Relaxed surfaces of Ag2BePbS4 (I-4)

Miller indices refer to the conventional cell with roughly a = 5.7 Å, c = 10.7 Å. A slab's termination, or an adsorbate's site, needn't be the most stable one. Unless it was free, the lattice is the bulk crystal's, which may come from another functional.

A (112) slab (16 Ag, 8 Be, 8 Pb and 32 S atoms), relaxed in r2SCAN+rVV10 with the first 24 atoms held:
64
Lattice="8.1036 0 0 0 13.2794 0 0 0 27.2597" pbc="T T F"
Be 0 2.473 11.532
Ag 4.052 2.473 11.532
Pb 2.026 5.792 11.532
Ag 6.078 5.792 11.532
Be 0 9.112 11.532
Ag 4.052 9.112 11.532
Pb 2.026 12.432 11.532
Ag 6.078 12.432 11.532
S 0.011 2.649 13.63
S 0.011 9.288 13.63
S 4.04 2.962 14.037
S 5.821 5.842 14.037
S 4.04 9.602 14.037
S 5.821 12.482 14.037
S 2.283 5.856 14.055
S 2.283 12.496 14.055
Ag 2.026 1.625 14.742
Pb 6.078 1.625 14.742
Ag 0 4.945 14.742
Be 4.052 4.945 14.742
Ag 2.026 8.265 14.742
Pb 6.078 8.265 14.742
Ag 0 11.585 14.742
Be 4.052 11.585 14.742
S 8.087 11.113 7.296
S 2.203 0.719 7.604
S 2.4 7.492 7.628
S 5.72 0.853 7.733
S 5.888 7.552 7.655
S 3.919 11.22 7.674
S 4.137 4.602 7.765
Pb 6.45 3.415 8.179
Ag 1.874 9.8 8.174
Ag 8.027 0.128 8.255
Ag 0.132 7.28 8.305
Pb 6.021 10.024 8.29
Be 4.097 6.588 8.398
Be 3.954 13.198 8.393
Ag 2.61 2.87 8.511
S 4.075 0.167 10.494
S 4.089 6.837 10.503
S 8.075 0.509 10.797
S 1.767 3.377 10.787
S 6.337 3.367 10.848
S 8.066 7.127 10.828
S 1.772 9.992 10.806
S 6.331 10.018 10.859
S 4.113 5.146 16.807
S 4.013 11.796 16.824
Ag 3.764 0.94 17.131
S 0.176 12.303 17.142
Ag 6.409 4.315 17.232
S 0.265 5.689 17.242
Ag 3.759 7.555 17.161
Ag 6.297 10.923 17.191
S 6.197 1.854 17.296
S 6.269 8.452 17.304
S 1.691 8.801 17.348
Be 0.059 7.66 17.391
S 1.756 2.278 17.496
Be 7.9 0.855 17.828
Pb 2.269 4.674 18.619
Pb 2.093 11.182 18.55
S 0.98 1.51 19.311

A (100) slab (8 Ag, 4 Be, 4 Pb and 16 S atoms), relaxed in r2SCAN+rVV10 with the first 12 atoms held:
32
Lattice="5.7301 0 0 0 10.5201 0 0 0 25.5334" pbc="T T F"
Ag 0 0 11.334
Ag 2.865 2.63 11.334
Be 0 5.26 11.334
Pb 2.865 7.89 11.334
S 4.471 4.119 12.577
S 1.243 6.401 12.593
S 1.622 1.141 12.94
S 4.124 9.379 12.956
Be 2.865 0 14.199
Pb 0 2.63 14.199
Ag 2.865 5.26 14.199
Ag 0 7.89 14.199
S 2.853 0.597 6.821
S 4.789 10.293 6.766
Pb 5.033 2.403 7.803
Ag 5.073 8.644 8.564
Be 2.88 0.083 8.788
Ag 2.85 5.016 9.593
S 1.6 9.257 9.582
S 4.147 1.161 9.881
S 0.861 3.862 9.976
S 4.618 6.56 9.972
S 3.977 1.3 15.562
S 2.004 9.122 15.558
S 4.448 6.421 15.653
Ag 0.015 10.276 15.94
S 1.265 3.997 15.952
Be 5.715 5.343 16.745
Ag 3.522 3.384 16.969
Pb 3.562 7.663 17.731
S 0.012 5.857 18.712
S 3.807 5.033 18.767

A (112) slab (8 Ag, 4 Be, 4 Pb and 16 S atoms), relaxed in r2SCAN+rVV10 with the first 16 atoms held:
32
Lattice="6.6397 0 0 0 8.1036 0 0 0 25.162" pbc="T T F"
S 6.464 4.063 10.42
S 3.27 1.769 10.827
S 3.256 6.334 10.845
S 6.15 8.092 10.827
Be 4.167 0 11.532
Pb 0.847 2.026 11.532
Ag 4.167 4.052 11.532
Ag 0.847 6.078 11.532
S 3.991 0.011 13.63
S 3.678 4.04 14.037
S 0.798 5.821 14.037
S 0.784 2.283 14.055
Ag 1.695 0 14.742
Ag 5.014 2.026 14.742
Be 1.695 4.052 14.742
Pb 5.014 6.078 14.742
S 2.15 8.065 7.318
S 5.821 2.303 7.536
S 5.759 5.8 7.635
S 2.06 3.883 7.676
Ag 3.541 1.815 8.15
Ag 6.435 0.05 8.171
Be 0.052 3.984 8.341
Pb 3.278 6.002 8.287
S 1.588 4.074 16.817
Ag 5.807 3.832 17.202
Ag 2.426 6.358 17.2
S 1.07 0.236 17.258
S 4.615 1.719 17.336
S 4.905 6.295 17.312
Be 5.737 0.069 17.393
Pb 2.28 2.203 18.53

A (121) slab (10 Ag, 5 Be, 5 Pb and 20 S atoms), relaxed in r2SCAN+rVV10 with the first 16 atoms held:
40
Lattice="6.6397 0 0 0.7781 10.4474 0 0 0 26.3589" pbc="T T F"
S 3.256 0.131 10.915
Ag 1.625 9.846 10.945
S 2.297 4.172 11.146
Ag 6.64 3.143 11.567
S 1.576 7.438 11.679
Pb 5.792 6.887 12.19
S 6.15 0.83 12.528
Be 4.167 0.184 12.812
Ag 3.32 3.929 13.434
S 5.729 4.661 13.405
S 4.769 8.703 13.636
Ag 2.473 7.673 14.057
S 3.27 1.52 14.169
Pb 0.847 0.97 14.679
S 1.983 5.36 15.018
Be 6.64 4.714 15.302
S 2.041 1.881 7.599
Pb 2.74 8.626 7.91
S 1.849 6.201 8.269
Be 0.281 1.421 8.43
S 7.184 9.94 8.467
Ag 6.318 5.344 8.888
S 5.753 2.938 9.108
Ag 5.286 8.918 9.532
Pb 3.322 2.382 9.661
S 4.486 6.636 10.011
Be 2.42 6.077 10.24
S 1.498 9.169 15.884
Ag 5.507 8.945 16.037
S 6.423 2.782 16.134
S 5.504 6.203 16.295
Ag 4.203 1.576 16.602
Pb 3.278 5.399 17.244
Be 2.691 9.073 17.629
Ag 1.527 2.342 17.752
Ag 6.987 6.962 17.937
S 4.635 10.015 18.142
S 3.637 3.333 18.482
S 2.538 7.335 18.725
S 1.964 0.138 18.938

A (101) slab (6 Ag, 3 Be, 3 Pb and 12 S atoms), relaxed in r2SCAN+rVV10 with the first 10 atoms held:
24
Lattice="5.7301 0 0 -2.8651 5.9897 0 0 0 28.8184" pbc="T T F"
Ag 2.865 2.31 11.544
S 1.622 0.234 12.242
Be 0 4.619 12.802
S -1.259 3.023 13.348
Pb 0 0.939 14.06
S 1.243 5.019 14.454
Ag 2.865 3.249 15.318
S 1.259 1.471 16.197
Ag 0 5.558 16.576
S -1.243 3.482 17.274
S 1.771 2.969 7.419
S -1.301 5.698 8.186
Be 2.585 1.446 8.426
Pb -0.021 3.682 8.947
S 4.247 1.65 9.558
Ag 2.967 5.732 10.229
S 1.201 4.16 11.168
Be 0.019 1.904 17.823
S 4.479 0.301 18.421
Pb 2.939 4.239 19.139
S 1.317 2.265 19.486
Ag 2.651 0.185 20.061
Ag -0.153 3.411 20.89
S -1.875 4.892 21.439

A (102) slab (24 Ag, 12 Be, 12 Pb and 48 S atoms), relaxed in r2SCAN+rVV10 with the first 34 atoms held:
96
Lattice="11.4603 0 0 0 15.5567 0 0 0 26.0449" pbc="T T F"
S 4.108 13.29 11.085
S 9.838 13.29 11.085
S 4.471 1.87 11.331
S 10.201 1.87 11.331
Be 0 3.557 11.331
Be 5.73 3.557 11.331
S 4.487 5.256 11.32
S 10.217 5.256 11.32
Ag 0 7.446 11.331
Ag 5.73 7.446 11.331
Ag 0 11.335 11.331
Ag 5.73 11.335 11.331
Pb 0 15.225 11.331
Pb 5.73 15.225 11.331
S 4.124 9.369 11.587
S 9.854 9.369 11.587
S 1.243 3.401 13.022
S 6.973 3.401 13.022
Ag 2.865 1.446 13.268
Ag 8.595 1.446 13.268
Pb 2.865 5.336 13.268
Pb 8.595 5.336 13.268
S 1.606 7.538 13.268
S 7.336 7.538 13.268
Be 2.865 9.225 13.268
Be 8.595 9.225 13.268
S 1.622 10.924 13.257
S 7.352 10.924 13.257
Ag 2.865 13.114 13.268
Ag 8.595 13.114 13.268
S 1.259 15.037 13.525
S 6.989 15.037 13.525
S 4.108 9.069 14.96
S 9.838 9.069 14.96
S 9.983 1.927 6.964
Pb 0.33 3.923 7.053
Pb 6.768 4.483 7.185
S 4.629 5.979 7.421
S 10.122 5.999 7.398
S 3.719 13.556 7.389
S 4.456 9.418 7.532
S 10.264 9.442 7.585
S 9.735 13.706 7.56
Ag 11.182 0.121 7.916
Ag 5.273 11.727 8.011
Ag 11.05 11.788 8.006
Be 11.084 7.63 8.066
Be 5.396 7.707 8.053
Ag 5.692 14.587 8.106
Ag 8.873 2.032 9.134
Ag 3.018 5.264 9.173
S 1.326 7.383 9.154
S 7.075 7.533 9.186
Be 2.956 13.355 9.249
Ag 8.702 5.263 9.291
S 7.358 11.867 9.331
Be 8.714 13.566 9.334
S 1.613 15.057 9.321
Pb 2.778 9.46 9.412
Pb 8.527 9.609 9.416
S 1.603 11.697 9.401
S 7.5 15.313 9.458
S 6.912 3.554 9.612
S 1.136 3.686 9.584
Ag 2.553 1.726 9.822
Ag 5.629 3.143 15.107
S 4.357 1.052 15.195
S 10.121 1.092 15.185
Pb 0.013 11.074 15.236
Pb 5.655 11.097 15.228
S 4.433 13.331 15.221
Be 5.74 15.05 15.239
Be 11.432 15.021 15.214
Ag 0.207 3.036 15.339
Ag 5.802 7.153 15.305
S 10.151 13.262 15.255
S 9.99 5.147 15.369
Ag 0.142 7.165 15.441
S 4.11 5.19 15.486
Be 8.39 5.139 16.536
Ag 8.36 9.835 16.595
Ag 2.427 12.974 16.618
Ag 8.128 12.972 16.649
Ag 2.348 8.811 16.677
Be 2.482 5.15 16.754
S 1.02 14.99 17.007
S 6.85 15.091 16.99
S 7.344 3.475 17.067
S 1.572 3.449 17.344
Pb 2.947 1.183 17.438
S 7.26 6.572 17.393
S 1.259 10.926 17.396
S 1.473 6.698 17.471
S 6.661 11.104 17.549
Pb 9.009 0.832 17.558
S 6.363 4.886 18.268

A (102) slab (24 Ag, 12 Be, 12 Pb and 48 S atoms), relaxed in r2SCAN+rVV10 with the first 34 atoms held:
96
Lattice="11.4603 0 0 0 15.5567 0 0 0 26.0449" pbc="T T F"
S 4.108 13.29 11.085
S 9.838 13.29 11.085
S 4.471 1.87 11.331
S 10.201 1.87 11.331
Be 0 3.557 11.331
Be 5.73 3.557 11.331
S 4.487 5.256 11.32
S 10.217 5.256 11.32
Ag 0 7.446 11.331
Ag 5.73 7.446 11.331
Ag 0 11.335 11.331
Ag 5.73 11.335 11.331
Pb 0 15.225 11.331
Pb 5.73 15.225 11.331
S 4.124 9.369 11.587
S 9.854 9.369 11.587
S 1.243 3.401 13.022
S 6.973 3.401 13.022
Ag 2.865 1.446 13.268
Ag 8.595 1.446 13.268
Pb 2.865 5.336 13.268
Pb 8.595 5.336 13.268
S 1.606 7.538 13.268
S 7.336 7.538 13.268
Be 2.865 9.225 13.268
Be 8.595 9.225 13.268
S 1.622 10.924 13.257
S 7.352 10.924 13.257
Ag 2.865 13.114 13.268
Ag 8.595 13.114 13.268
S 1.259 15.037 13.525
S 6.989 15.037 13.525
S 4.108 9.069 14.96
S 9.838 9.069 14.96
S 9.958 1.973 6.969
Pb 0.332 3.918 7.038
Pb 6.774 4.494 7.183
S 4.624 5.983 7.431
S 10.123 5.993 7.396
S 3.715 13.533 7.39
S 4.459 9.423 7.537
S 10.267 9.439 7.581
S 9.727 13.71 7.554
Ag 11.166 0.147 7.906
Ag 5.289 11.728 8.017
Ag 11.042 11.79 8.006
Be 11.082 7.625 8.057
Be 5.396 7.709 8.057
Ag 5.693 14.563 8.1
Ag 8.873 2.035 9.154
Ag 3.015 5.281 9.19
S 1.323 7.384 9.151
S 7.075 7.526 9.188
Ag 8.705 5.259 9.291
S 7.364 11.852 9.346
Be 2.947 13.365 9.256
Be 8.717 13.558 9.326
S 1.603 15.065 9.317
Pb 2.769 9.468 9.411
Pb 8.533 9.599 9.41
S 1.598 11.707 9.402
S 7.496 15.302 9.452
S 6.906 3.556 9.608
S 1.138 3.697 9.585
Ag 2.543 1.728 9.838
Ag 5.691 3.072 15.131
S 4.338 1.036 15.217
S 10.099 1.108 15.183
Pb 0.003 11.102 15.225
Pb 5.658 11.105 15.225
S 4.462 13.342 15.192
Be 5.752 15.075 15.247
Be 11.428 15.059 15.224
Ag 0.229 3.012 15.315
Ag 5.764 7.134 15.257
S 10.139 13.287 15.257
S 4.158 5.117 15.448
S 9.993 5.147 15.369
Ag 0.145 7.17 15.445
Be 8.395 5.12 16.534
Ag 2.44 13.137 16.548
Ag 8.356 9.838 16.588
Be 2.531 5.027 16.713
Ag 2.318 8.916 16.726
Ag 8.129 12.957 16.658
S 0.986 15.063 17.021
S 6.864 15.085 16.997
S 7.379 3.449 17.094
S 1.616 3.361 17.311
S 1.683 6.703 17.323
S 1.347 11.042 17.334
S 7.229 6.549 17.354
Pb 3.023 1.129 17.546
Pb 9.056 0.781 17.572
S 6.656 11.099 17.552
S 6.343 4.869 18.242

A (211) slab (10 Ag, 5 Be, 5 Pb and 20 S atoms), relaxed in r2SCAN+rVV10 with the first 13 atoms held:
40
Lattice="6.6397 0 0 -0.7781 10.4474 0 0 0 26.5096" pbc="T T F"
Be 5.862 8.876 11.567
S 3.878 9.531 11.83
Ag 5.014 5.132 12.19
S 2.605 5.665 12.693
Ag 4.167 1.387 12.812
S 1.87 2.408 13.254
Pb 2.542 8.09 13.434
S 0.119 8.84 13.471
Be 1.695 4.346 14.057
S -0.289 5.001 14.32
Ag 0.847 0.602 14.679
S 5.078 1.135 15.182
Ag 5.862 7.305 15.302
S 4.791 4.317 7.548
S 3.908 1.126 7.965
Ag 0.396 4.067 8.128
Pb 4.844 6.919 8.148
S 2.286 7.345 8.508
Ag 5.931 0.264 8.742
Be 4.151 2.905 8.966
Ag 2.59 9.591 9.402
S 2.25 3.731 9.535
S 0.262 10.178 10.246
Ag 1.506 6.042 10.412
S 5.876 6.98 10.687
Pb 0.823 2.189 10.974
S 5.036 2.925 10.968
S 3.584 8.429 15.73
Pb 4.991 3.55 15.905
S 2.599 4.338 15.941
Be 3.028 10.348 16.193
S 2.058 0.453 16.991
Ag 2.961 6.357 17.285
Ag 1.221 2.756 17.376
S 0.567 7.095 17.414
S 5.818 3.913 18.281
Be 5.825 5.972 18.263
S 4.522 9.024 18.86
Pb 0.61 9.19 18.978
S 4.332 6.979 19.235

A (123) slab (10 Ag, 5 Be, 5 Pb and 20 S atoms), relaxed in r2SCAN+rVV10 with the first 16 atoms held:
40
Lattice="6.6397 0 0 -2.4726 12.5721 0 0 0 24.4098" pbc="T T F"
Be 4.167 0.82 10.314
S 1.87 5.01 10.357
S 5.078 2.706 10.526
Pb -1.625 11.433 10.831
S 2.184 1.011 10.993
Ag 1.695 9.474 11.348
S 2.591 11.861 11.447
Ag 5.014 7.515 11.865
Be 1.695 5.557 12.383
S -0.602 9.747 12.426
S 2.605 7.443 12.595
Pb 5.014 3.598 12.9
S -0.289 5.748 13.062
Ag 1.695 1.639 13.417
S 2.591 4.026 13.516
Ag 2.542 12.252 13.934
S 5.921 1.659 7.528
Ag -2.041 12.228 7.828
S 4.073 0.835 8.197
Pb 1.257 6.481 8.265
Ag 1.77 11.009 8.384
S -0.949 10.284 8.561
Be 4.491 8.643 8.849
S 2.505 8.787 8.952
S -1.159 6.992 9.289
Ag 0.825 2.773 9.734
Ag 4.281 4.988 9.874
Be -0.749 10.315 14.461
S 5.974 1.909 14.55
S 0.167 12.202 14.706
Pb 2.671 8.389 14.976
S 3.953 10.544 15.183
S 0.244 8.793 15.623
Ag -0.436 6.396 15.767
Be 5.31 3.017 16.157
Ag 2.132 4.833 16.157
S 3.767 6.619 16.391
Pb 1.653 1.152 16.595
S -0.064 4.308 16.969
S 3.545 2.897 17.07

A (114) slab (10 Ag, 5 Be, 5 Pb and 20 S atoms), relaxed in r2SCAN+rVV10 with the first 16 atoms held:
40
Lattice="8.1036 0 0 4.0518 9.6611 0 0 0 24.3472" pbc="T T F"
S 4.04 5.4 10.233
Ag 4.052 2.864 10.519
Be 8.104 2.864 10.519
S 8.115 4.969 10.513
Pb 6.078 5.995 11.622
Ag 10.13 5.995 11.622
S 6.334 8.515 11.762
S 9.873 8.496 11.775
S 8.092 2.001 12.439
S 4.063 1.57 12.719
Ag 4.052 9.126 12.725
Be 8.104 9.126 12.725
Pb 2.026 2.597 13.828
Ag 6.078 2.597 13.828
S 2.283 5.116 13.968
S 5.821 5.097 13.981
S 5.692 5.889 7.092
Pb 3.042 3.283 7.445
S 10.351 5.733 7.479
S 8.063 8.697 7.938
Ag 6.026 3.806 8.09
Ag 7.963 6.172 8.077
Be 4.072 6.406 8.298
S 4.16 8.474 8.354
Pb 10.092 9.155 9.314
Ag 6.233 9.474 9.397
S 1.755 2.271 9.512
S 6.328 2.069 9.656
S 7.995 8.362 14.685
Ag 8.132 5.826 14.887
S 3.841 7.83 14.934
Be 4.192 5.787 14.986
Ag 5.806 9.258 15.422
S 5.947 1.52 16.155
S 1.359 1.987 16.287
Be 7.473 2.74 16.462
Pb 9.92 8.523 16.507
Ag 3.77 2.759 16.58
S 4.899 4.966 16.927
S 7.009 4.665 16.989

A (110) slab (12 Ag, 6 Be, 6 Pb and 24 S atoms), relaxed in r2SCAN+rVV10 with the first 22 atoms held:
48
Lattice="6.6397 0 0 -3.2507 12.8397 0 0 0 26.5755" pbc="T T F"
S 3.27 2.505 11.262
S -1.675 8.925 11.262
Ag 3.32 0 11.519
Pb 0.847 3.21 11.519
Ag -1.625 6.42 11.519
Pb 2.542 9.63 11.519
S 0.784 5.733 11.775
S 2.478 12.153 11.775
Be 0 0 13.544
Ag 4.167 3.21 13.544
S 3.678 5.714 13.533
Be 1.695 6.42 13.544
Ag -0.778 9.63 13.544
S -1.267 12.134 13.533
S -0.176 2.098 13.556
S 1.519 8.518 13.556
S 0.798 5.715 15.314
S 2.492 12.134 15.314
Pb 3.32 0 15.57
Ag 0.847 3.21 15.57
Pb -1.625 6.42 15.57
Ag 2.542 9.63 15.57
Pb 0.266 12.657 7.084
S 2.876 12.371 7.157
S 3.505 2.464 7.539
S -1.545 8.772 7.735
Ag 2.967 10.083 7.942
Ag 1.242 2.373 8.118
Pb -0.588 6.417 8.134
Be 4.074 3.203 9.398
S 4.047 5.302 9.378
S 1.248 8.949 9.415
Be -0.808 9.67 9.434
S -0.749 11.746 9.44
Ag -3.085 12.682 9.511
S -0.592 2.412 9.593
Ag 2.077 6.647 9.756
S 3.273 2.522 15.814
S -1.697 8.973 15.763
Be 4.703 3.244 17.082
Ag 0.451 0.276 17.247
Ag 2.218 6.284 17.231
Be -0.75 9.75 17.36
S -0.268 2.516 17.747
S 4.372 5.2 17.692
S -0.762 11.745 17.703
S 1.859 8.657 17.856
S 0.025 8.531 18.75

A (132) slab (14 Ag, 7 Be, 7 Pb and 28 S atoms), relaxed in r2SCAN+rVV10 with the first 24 atoms held:
56
Lattice="6.6397 0 0 3.2507 15.1831 0 0 0 28.2754" pbc="T T F"
S 6.464 0.395 11.915
S 5.743 3.703 11.906
S 4.456 7.63 12.113
S 4.035 11.553 12.35
Pb 3.32 3.244 12.499
Be 2.473 7.04 12.499
Ag 8.265 10.835 12.499
Ag 7.418 14.631 12.499
S 2.297 5.272 13.629
S 8.216 8.58 13.619
S 6.928 12.507 13.826
S 3.256 1.247 14.063
Ag 0.847 0.529 14.212
Ag 6.64 4.325 14.212
Pb 5.792 8.121 14.212
Be 4.945 11.917 14.212
S 4.769 10.149 15.342
S 4.049 13.457 15.332
S 6.15 2.201 15.539
S 5.729 6.124 15.776
Be 4.167 1.611 15.926
Ag 3.32 5.406 15.926
Ag 2.473 9.202 15.926
Pb 8.265 12.998 15.926
S 6.486 11.086 8.25
Ag 9.358 15.094 8.334
S 2.863 12.735 8.643
S 5.894 2.215 8.748
Be 7.577 12.41 9.293
Ag 3.828 1.119 9.48
Ag 1.908 4.918 10.002
S 7.307 10.315 9.972
S 6.574 13.982 10.196
S 2.008 2.585 10.369
S 1.708 7.167 10.58
Be 6.576 2.131 10.665
Pb 4.108 13.549 10.731
Ag 6.251 6.044 11.26
Ag 5.372 9.771 11.287
S 7.133 15.012 17.031
S 3.278 3.106 17.084
S 1.988 7.158 17.133
Pb 0.743 3.445 17.477
Be 6.651 6.869 17.487
S 8.334 11.003 17.517
Ag 5.879 10.451 17.586
Ag 5.178 13.4 17.597
S 5.415 8.03 18.825
Ag 7.603 14.073 19.144
S 4.637 11.767 19.303
S 6.334 6.237 19.423
Be 2.62 11.272 19.539
Pb 2.749 7.031 19.639
S 2.03 9.447 20.329
S 8.267 12.608 20.826
Pb 6.409 10.763 21.162

A (103) slab (16 Ag, 8 Be, 8 Pb and 32 S atoms), relaxed in r2SCAN+rVV10 with the first 24 atoms held:
64
Lattice="10.4764 0 0 3.1341 11.0234 0 0 0 26.3842" pbc="T T F"
S 1.393 0.913 11.238
S 2.96 6.425 11.238
Be 4.208 4.761 11.562
Be 5.775 10.273 11.562
S 6.154 5.5 11.878
S 7.721 11.011 11.878
Ag 7.879 3.717 12.31
Ag 9.446 9.229 12.31
S 10.086 4.759 12.931
S 11.653 10.271 12.931
Ag 1.074 2.673 13.057
Ag 2.641 8.185 13.057
S 3.408 3.696 13.192
S 4.975 9.208 13.192
Pb 4.745 1.63 13.805
Pb 6.312 7.141 13.805
S 7.168 2.25 14.229
S 8.735 7.761 14.229
Be 8.416 0.586 14.553
Be 9.983 6.097 14.553
S 10.362 1.325 14.869
S 11.929 6.836 14.869
Ag 3.178 5.054 15.301
Ag 4.745 10.565 15.301
Pb 6.897 9.835 7.438
S 3.582 1.505 7.499
Pb 4.87 4.214 7.556
S 7.374 4.897 8.079
S 9.307 10.552 8.282
S 10.629 4.082 8.939
S 12.344 9.652 9.004
Be 8.619 3.727 9.119
Ag 1.941 2.336 9.186
Be 10.386 9.204 9.282
Ag 5.063 1.273 9.59
Ag 6.988 6.742 9.705
Ag 3.726 8.304 9.88
S 6.018 9.062 9.855
S 4.182 3.531 9.967
S 7.788 2.258 10.235
S 9.474 7.701 10.248
Pb 9.415 0.393 10.831
Pb 11.018 5.753 10.797
S 3.883 0.37 15.773
S 5.444 6.219 16.042
Ag 8.7 9.454 16
S 9.073 5.016 16.175
S 10.853 10.653 16.33
Ag 6.768 3.804 16.353
Pb 10.636 3.014 16.798
Pb 12.089 8.487 16.831
Be 5.468 7.962 17.092
S 2.598 3.498 17.232
S 3.985 9.249 17.354
Be 4.567 0.937 17.593
Ag 9.218 6.929 17.76
S 7.192 8.585 17.967
Ag 7.839 1.491 18.139
S 5.65 2.482 18.139
Ag 1.819 5.478 18.263
Ag 1.589 0.342 18.624
S 10.102 1.787 18.93
S 7.025 10.492 18.942
S 11.297 7.502 18.999

A (213) slab (10 Ag, 5 Be, 5 Pb and 20 S atoms), relaxed in r2SCAN+rVV10 with the first 16 atoms held:
40
Lattice="6.6397 0 0 2.4726 12.5721 0 0 0 24.4156" pbc="T T F"
Pb 5.792 10.613 10.481
S 5.729 2.382 10.917
Ag 0 0 10.999
S 1.983 4.087 11.348
Ag 3.32 1.959 11.516
S 5.743 5.808 11.803
Be 6.64 3.918 12.033
S 2.297 8.13 11.995
Pb 3.32 5.876 12.55
S 5.729 10.217 12.986
Ag 6.64 7.835 13.068
S 8.623 11.922 13.417
Ag 3.32 9.794 13.585
S 3.27 1.071 13.872
S 6.464 3.393 14.064
Be 6.64 11.753 14.102
S 4.369 1.368 7.165
S 1.476 2.939 7.58
S 4.615 5.275 8.002
Ag 7.902 12.124 8.215
Be 2.661 1.457 8.272
Pb 5.745 3.115 8.478
S 1.727 7.343 8.569
Ag 2.279 5.008 8.83
S 4.577 8.795 9.235
Ag 6.136 6.782 9.283
S 8.297 10.456 9.82
S 2.239 0.339 9.896
Be 2.626 8.504 9.947
Pb 0.819 1.106 14.706
Ag 4.041 3.238 14.665
Ag 7.435 5.398 15.046
S 3.281 5.555 15.13
S 6.219 7.415 15.564
Be 4.241 7.314 15.651
S 3.194 8.957 16.034
S 6.615 11.334 16.135
Ag 4.213 11.139 16.553
S 0.48 0.554 17.076
Pb 7.411 9.114 17.244

A (110) slab (12 Ag, 6 Be, 6 Pb and 24 S atoms), relaxed in r2SCAN+rVV10:
48
Lattice="8.1036 0 0 0 10.5201 0 0 0 26.5984" pbc="T T F"
S 6.336 0.965 7.211
S 1.704 1.166 7.395
Ag 4.056 0.483 7.768
Be 8.048 0.22 7.916
Pb 5.966 7.38 8.787
Ag 6.007 2.645 9.001
S 4.036 4.222 9.008
S 8.001 9.095 9.066
Pb 1.984 2.816 9.334
S 7.978 4.188 9.484
S 4.151 9.287 9.557
Ag 2.025 8.2 9.79
Be 4.023 0.055 11.218
S 5.812 1.188 11.183
S 6.298 6.405 11.248
Ag 8.037 10.426 11.22
S 2.221 1.165 11.284
Ag 4.1 5.161 11.308
Be 7.991 5.193 11.303
S 1.761 6.281 11.32
S 4.068 9.402 12.986
S 0.019 4.061 13.085
Ag 6.031 7.858 13.249
Ag 2.073 2.598 13.349
Pb 6.067 2.598 13.264
Pb 2.037 7.858 13.334
S 8.084 9.321 13.513
S 4.036 4.142 13.613
S 6.343 1.021 15.278
S 5.882 6.425 15.314
Ag 4.003 10.421 15.29
Be 0.113 10.453 15.296
S 1.806 1.145 15.35
Ag 0.067 5.166 15.378
Be 4.08 5.315 15.38
S 2.292 6.449 15.415
Ag 6.079 2.94 16.808
S 3.952 4.027 17.041
S 0.125 9.448 17.114
Pb 6.119 8.076 17.264
S 0.103 3.834 17.532
Ag 2.097 7.905 17.597
S 4.067 9.482 17.591
Pb 2.138 2.12 17.811
Be 0.056 5.48 18.682
Ag 4.047 5.743 18.83
S 6.399 6.426 19.203
S 1.768 6.225 19.387
